Relaxed surfaces of In2TlGa2AsO10 (P-1)

Miller indices refer to the conventional cell with roughly a = 7.9 Å, b = 8.7 Å, c = 6.2 Å, alpha = 90.0°, beta = 101.1°, gamma = 106.0°. A slab's termination, or an adsorbate's site, needn't be the most stable one. Unless it was free, the lattice is the bulk crystal's, which may come from another functional.

A (100) slab (4 As, 8 Ga, 8 In, 40 O and 4 Tl atoms), relaxed in r2SCAN+rVV10:
64
Lattice="6.4103 0 0 0.1414 8.7068 0 0 0 27.7059" pbc="T T F"
O 4.099 7.739 7.162
O 0.921 7.714 7.278
O 3.954 3.521 7.38
Tl 3.965 5.636 7.452
O 0.809 2.458 7.714
Ga 0.788 0.644 7.922
O 5.343 0.933 8.613
O 5.8 5.311 8.569
Ga 0.791 6.457 8.598
As 4.125 8.641 8.588
O 2.606 0.91 8.714
O 2.216 5.327 8.694
In 5.572 3.224 8.783
In 2.412 3.227 8.885
O 4.135 7.61 9.944
O 0.796 7.565 10.104
O 4.039 3.219 10.215
O 0.749 2.963 10.424
In 2.462 7.456 11.35
In 5.68 7.5 11.606
O 5.696 0.969 11.683
Ga 4.113 4.232 11.749
O 2.67 5.357 11.712
O 2.15 1.061 11.782
As 0.682 1.898 11.752
O 5.549 5.39 11.822
O 3.955 8.023 12.754
O 0.969 7.346 12.905
Tl 0.932 5.046 12.969
Ga 3.82 1.141 13.118
O 4.151 2.967 13.129
O 0.557 2.856 13.168
O 2.358 1.126 14.538
O 5.174 1.015 14.577
Ga 5.506 2.841 14.588
Tl 2.124 7.642 14.737
O 2.087 5.342 14.801
O 5.512 4.665 14.952
O 0.765 2.921 15.924
O 3.918 7.299 15.884
As 2.233 2.083 15.954
O 3.63 3.012 16.023
O 0.387 7.332 15.993
Ga 5.353 8.457 15.957
In 3.787 5.189 16.1
In 0.594 5.233 16.356
O 2.166 1.019 17.282
O 5.286 0.763 17.491
O 2.261 5.124 17.602
O 5.332 5.079 17.762
In 0.503 0.755 18.821
In 3.753 0.758 18.923
O 0.309 3.071 18.992
O 0.84 7.362 19.012
O 3.983 3.049 19.093
As 5.342 4.047 19.118
Ga 2.265 6.232 19.108
O 3.667 7.378 19.137
Ga 2.127 3.338 19.784
O 2.106 1.524 19.992
O 5.371 0.461 20.326
Tl 5.502 7.052 20.254
O 2.135 4.974 20.428
O 5.368 4.949 20.544

A (100) slab (6 As, 12 Ga, 12 In, 60 O and 6 Tl atoms), relaxed in r2SCAN+rVV10 with the first 42 atoms held:
96
Lattice="6.4103 0 0 0.1414 8.7068 0 0 0 35.0298" pbc="T T F"
O 0.964 7.366 12.891
Tl 0.92 5.063 12.998
Ga 3.831 1.14 13.101
O 0.544 2.856 13.182
O 4.136 2.972 13.155
O 2.371 1.125 14.524
O 5.189 1.01 14.551
Ga 5.494 2.842 14.605
Tl 2.136 7.626 14.707
O 2.093 5.323 14.815
O 5.548 4.665 14.97
O 3.933 7.287 15.842
As 2.266 2.086 15.935
Ga 5.359 8.436 15.906
O 0.79 2.902 15.964
O 3.666 3.009 16.003
O 0.411 7.341 16.004
In 3.816 5.188 16.112
In 0.618 5.235 16.409
O 2.23 0.988 17.249
O 5.264 0.746 17.438
O 2.313 5.226 17.592
O 5.347 4.984 17.781
In 0.549 0.737 18.621
In 3.762 0.784 18.918
O 3.912 2.963 19.027
O 0.897 7.339 19.026
O 0.377 3.071 19.066
As 5.311 3.887 19.094
Ga 2.36 6.243 19.124
O 3.786 7.393 19.188
O 2.03 1.308 20.059
O 5.485 0.65 20.215
Tl 5.583 7.054 20.322
Ga 2.084 3.131 20.425
O 5.207 4.847 20.506
O 2.388 4.963 20.479
O 0.623 3.116 21.848
O 3.441 3.001 21.875
Ga 3.746 4.833 21.929
Tl 0.247 0.91 22.031
O 0.345 7.314 22.138
O 4.089 7.734 7.159
O 0.914 7.719 7.272
O 3.94 3.514 7.399
Tl 3.955 5.63 7.457
O 0.8 2.461 7.731
Ga 0.779 0.645 7.928
O 5.332 0.931 8.614
O 5.794 5.309 8.566
Ga 0.781 6.458 8.589
As 4.115 8.639 8.582
O 2.598 0.908 8.715
O 2.208 5.333 8.704
In 5.559 3.223 8.801
In 2.398 3.231 8.906
O 4.128 7.604 9.936
O 0.784 7.571 10.093
O 4.028 3.224 10.235
O 0.734 2.97 10.437
In 2.452 7.453 11.334
In 5.671 7.5 11.593
O 5.679 0.976 11.684
O 2.655 5.36 11.726
O 2.138 1.064 11.776
As 0.671 1.903 11.765
Ga 4.101 4.237 11.772
O 5.541 5.393 11.839
O 3.946 8.021 12.742
O 3.773 6.658 22.288
O 2.037 0.579 23.191
O 4.922 0.613 23.304
Ga 3.476 1.736 23.257
As 0.496 4.069 23.264
O 5.439 4.909 23.254
O 1.898 4.997 23.346
In 2.048 7.179 23.437
In 5.267 7.226 23.695
O 0.433 3.003 24.593
O 3.55 2.748 24.795
O 0.525 7.108 24.936
O 3.591 7.076 25.093
In 5.179 2.742 26.124
In 2.018 2.75 26.229
O 5.369 0.64 26.326
O 4.979 5.065 26.314
O 2.246 5.041 26.416
As 3.604 6.04 26.447
Ga 0.528 8.221 26.441
O 1.784 0.664 26.464
Ga 0.389 5.328 27.101
O 0.368 3.512 27.298
Tl 3.623 0.343 27.572
O 3.638 2.458 27.631
O 0.395 6.961 27.758
O 3.63 6.945 27.871
